Relaxed structures: Au5Sn with Fe on 4 of 20 Au sites and Zn on 2 of 4 Sn sites

The cell and atoms relaxed within their starting symmetry. The learned potential PET-MAD chose the sites of any additives.

The crystal (Au16Fe4Sn2Zn2), relaxed in r2SCAN:
24
Lattice="7.472 0.03 -0.0459 0.7522 7.4792 -0.0644 3.3451 3.0352 7.2531" pbc="T T T"
Au 3.065 4.998 0.015
Fe 6.261 1.076 0.109
Au 5.274 3.686 1.167
Fe 6.626 6.306 1.167
Au 2.704 2.414 1.273
Au 1.859 7.351 1.259
Au 8.839 4.766 2.202
Fe 5.665 8.406 2.168
Au 7.399 2.276 2.251
Fe 4.373 6.188 2.325
Zn 3.705 3.486 3.531
Au 6.248 4.68 3.554
Sn 7.783 7.192 3.597
Au 3.26 8.424 3.557
Au 2.659 5.71 4.59
Au 5.702 2.099 4.665
Au 8.661 3.258 4.725
Au 5.227 6.945 4.898
Au 7.605 5.553 6.046
Au 9.072 8.1 5.975
Au 4.614 4.462 6.154
Au 4.059 9.35 6.166
Sn 7.028 3.024 7.149
Zn 11.144 6.781 7.173
